Relaxed structures from a DFT study of these cases:
- tetrakis(dimethylamido)hafnium adsorbed on a full inhibitor layer of bis(dimethylamino)dimethylsilane (bound by SiMe2(NMe2)2 → SiC4H12N* + C2H6N*; 1.1 per nm²) on bare TiN(100)
- the reaction [C4H12NSi]* + Hf(NMe2)4 → NMe2* + [C4H12NSi]Hf(NMe2)3* (Hf(NMe2)4 = tetrakis(dimethylamido)hafnium) at a full inhibitor layer of bis(dimethylamino)dimethylsilane (bound by SiMe2(NMe2)2 → SiC4H12N* + C2H6N*; 1.1 per nm²) on bare TiN(100)
- tetrakis(dimethylamido)hafnium adsorbed on a full inhibitor layer of bis(dimethylamino)dimethylsilane (bound by SiMe2(NMe2)2 → SiC4H12N* + C2H6N*; 1.1 per nm²), less one molecule per cell, on bare TiN(100)
- the reaction Hf(NMe2)4 → C8H23HfN4* + H* (by C-H scission, on the surface's metal atoms; Hf(NMe2)4 = tetrakis(dimethylamido)hafnium) at a full inhibitor layer of bis(dimethylamino)dimethylsilane (bound by SiMe2(NMe2)2 → SiC4H12N* + C2H6N*; 1.1 per nm²), less one molecule per cell, on bare TiN(100)
- the reaction [C4H12NSi]* + Hf(NMe2)4 → NMe2* + [C4H12NSi]Hf(NMe2)3* (Hf(NMe2)4 = tetrakis(dimethylamido)hafnium) at a full inhibitor layer of bis(dimethylamino)dimethylsilane (bound by SiMe2(NMe2)2 → SiC4H12N* + C2H6N*; 1.1 per nm²), less one molecule per cell, on bare TiN(100)

They can include metastable forms and reference structures, such as a clean host or a free molecule. Learned potentials proposed many of the starting structures, and made any amorphous part.

A slab (C14H42HfN86SiTi80), relaxed in r2SCAN+rVV10 with the first 80 atoms held:
224
Lattice="13.3585 0 0 0 13.3585 0 0 0 27.5" pbc="T T F"
N 0 0 6
N 6.679 0 6
Ti 4.676 0.668 6
Ti 11.355 0.668 6
N 2.672 1.336 6
N 9.351 1.336 6
Ti 0.668 2.004 6
Ti 7.347 2.004 6
N 5.343 2.672 6
N 12.023 2.672 6
Ti 3.34 3.34 6
Ti 10.019 3.34 6
N 1.336 4.008 6
N 8.015 4.008 6
Ti 6.011 4.676 6
Ti 12.691 4.676 6
N 4.008 5.343 6
N 10.687 5.343 6
Ti 2.004 6.011 6
Ti 8.683 6.011 6
N 0 6.679 6
N 6.679 6.679 6
Ti 4.676 7.347 6
Ti 11.355 7.347 6
N 2.672 8.015 6
N 9.351 8.015 6
Ti 0.668 8.683 6
Ti 7.347 8.683 6
N 5.343 9.351 6
N 12.023 9.351 6
Ti 3.34 10.019 6
Ti 10.019 10.019 6
N 1.336 10.687 6
N 8.015 10.687 6
Ti 6.011 11.355 6
Ti 12.691 11.355 6
N 4.008 12.023 6
N 10.687 12.023 6
Ti 2.004 12.691 6
Ti 8.683 12.691 6
Ti 0 0 8.112
Ti 6.679 0 8.112
N 4.676 0.668 8.112
N 11.355 0.668 8.112
Ti 2.672 1.336 8.112
Ti 9.351 1.336 8.112
N 0.668 2.004 8.112
N 7.347 2.004 8.112
Ti 5.343 2.672 8.112
Ti 12.023 2.672 8.112
N 3.34 3.34 8.112
N 10.019 3.34 8.112
Ti 1.336 4.008 8.112
Ti 8.015 4.008 8.112
N 6.011 4.676 8.112
N 12.691 4.676 8.112
Ti 4.008 5.343 8.112
Ti 10.687 5.343 8.112
N 2.004 6.011 8.112
N 8.683 6.011 8.112
Ti 0 6.679 8.112
Ti 6.679 6.679 8.112
N 4.676 7.347 8.112
N 11.355 7.347 8.112
Ti 2.672 8.015 8.112
Ti 9.351 8.015 8.112
N 0.668 8.683 8.112
N 7.347 8.683 8.112
Ti 5.343 9.351 8.112
Ti 12.023 9.351 8.112
N 3.34 10.019 8.112
N 10.019 10.019 8.112
Ti 1.336 10.687 8.112
Ti 8.015 10.687 8.112
N 6.011 11.355 8.112
N 12.691 11.355 8.112
Ti 4.008 12.023 8.112
Ti 10.687 12.023 8.112
N 2.004 12.691 8.112
N 8.683 12.691 8.112
N 6.682 0.005 10.248
Ti 4.699 0.66 10.238
Ti 11.362 0.688 10.217
N 2.681 1.34 10.235
N 9.356 1.341 10.237
Ti 0.658 2.013 10.217
Ti 7.352 2.022 10.243
N 5.349 2.67 10.246
N 12.024 2.679 10.247
Ti 10.032 3.349 10.23
Ti 3.359 3.363 10.224
N 1.327 4.011 10.249
N 8.017 4.009 10.249
Ti 6.003 4.672 10.229
N 4.007 5.348 10.231
N 10.682 5.345 10.212
Ti 2.004 6.004 10.229
Ti 8.689 5.986 10.209
N 6.676 6.682 10.232
Ti 4.659 7.336 10.212
Ti 11.372 7.327 10.235
N 2.664 8.013 10.239
N 9.339 8.017 10.23
Ti 0.653 8.653 10.235
Ti 7.299 8.705 10.215
N 12.021 9.346 10.236
Ti 3.38 10.01 10.228
Ti 10.024 10.016 10.21
N 1.341 10.673 10.239
N 8.015 10.688 10.235
Ti 6.001 11.356 10.238
Ti 12.69 11.353 10.205
N 4.009 12.023 10.234
N 10.683 12.028 10.236
Ti 2.014 12.685 10.221
Ti 8.66 12.698 10.233
N 0.001 13.356 10.23
Ti 12.665 4.689 10.327
N 0.002 6.669 10.265
N 5.339 9.347 10.256
Ti 2.594 1.35 12.207
Ti 9.371 1.35 12.225
Ti 5.366 2.77 12.245
Ti 1.376 4.013 12.236
Ti 6.67 6.669 12.216
Ti 2.674 8.02 12.229
Ti 9.341 8.044 12.206
Ti 12.016 9.358 12.225
Ti 1.309 10.683 12.218
Ti 8.016 10.678 12.221
Ti 3.969 11.933 12.235
Ti 10.682 12.024 12.223
Ti 0.004 13.33 12.214
N 0.687 1.992 12.339
N 10.03 3.318 12.32
Ti 10.592 5.371 12.269
N 2.004 6.015 12.342
N 8.647 6.061 12.257
N 4.665 7.339 12.304
N 6.013 11.359 12.343
Ti 6.805 13.341 12.318
N 11.365 0.649 12.368
N 7.36 2.018 12.389
Ti 12.065 2.62 12.368
N 3.335 3.331 12.364
Ti 8.042 4.012 12.44
N 6.025 4.686 12.369
Ti 4.001 5.358 12.434
Ti 0 6.689 12.405
N 11.327 7.365 12.372
N 0.664 8.691 12.388
N 7.347 8.685 12.361
N 3.33 10.013 12.368
N 10.018 10.02 12.385
N 12.688 11.348 12.382
N 2 12.684 12.38
N 8.71 12.686 12.4
N 12.657 4.675 12.525
Ti 5.361 9.325 12.555
N 4.659 0.672 12.665
H 4.048 5.339 14.209
Si 4.881 0.529 14.382
C 8.701 4.503 14.542
N 9.985 5.274 14.536
H 9.019 7.163 14.505
N 5.296 9.15 14.528
N 6.584 0.041 14.649
N 12.249 2.626 14.621
N 0.002 6.496 14.666
H 3.199 9.089 14.671
H 3.893 11.552 14.707
H 10.166 2.387 14.85
H 0.995 2.514 14.844
Hf 11.986 4.789 14.788
H 2.14 6.335 14.819
H 6.174 11.324 14.841
H 0.169 0.958 14.94
H 7.332 2.011 14.869
H 5.092 3.025 14.888
H 12.292 8.307 14.878
H 7.367 9.128 14.887
H 11.105 0.897 15.031
H 1.297 4.833 14.996
H 7.931 5.141 14.999
H 8.51 0.717 15.13
C 9.783 6.614 15.086
H 10.701 7.205 15.069
H 7.874 11.794 15.062
C 3.797 12.557 15.144
H 2.743 12.841 15.107
C 0.085 2.027 15.205
C 11.095 1.975 15.249
H 3.506 2.397 15.24
H 8.798 3.633 15.204
C 1.221 5.914 15.233
C 4.087 8.724 15.2
C 7.469 1.02 15.293
C 4.569 2.141 15.277
H 4.029 7.624 15.269
C 13.126 7.772 15.341
H 0.65 8.42 15.259
C 6.435 8.791 15.343
C 6.833 12.084 15.256
H 6.51 7.696 15.486
H 9.409 6.575 16.115
H 4.035 9.122 16.227
H 4.085 12.436 16.194
H 4.856 2.044 16.329
H 0.059 2.089 16.301
H 11.095 2.113 16.339
H 1.239 6.016 16.324
H 6.699 12.121 16.347
H 7.298 1.058 16.377
H 12.897 7.629 16.408
H 6.364 9.233 16.35
N 11.906 4.669 16.866
H 9.8 4.734 17.008
H 0.59 4.233 17.225
C 10.681 4.684 17.646
C 13.014 4.398 17.763
H 10.592 3.77 18.255
H 10.65 5.532 18.349
H 12.823 3.497 18.368
H 13.182 5.224 18.474
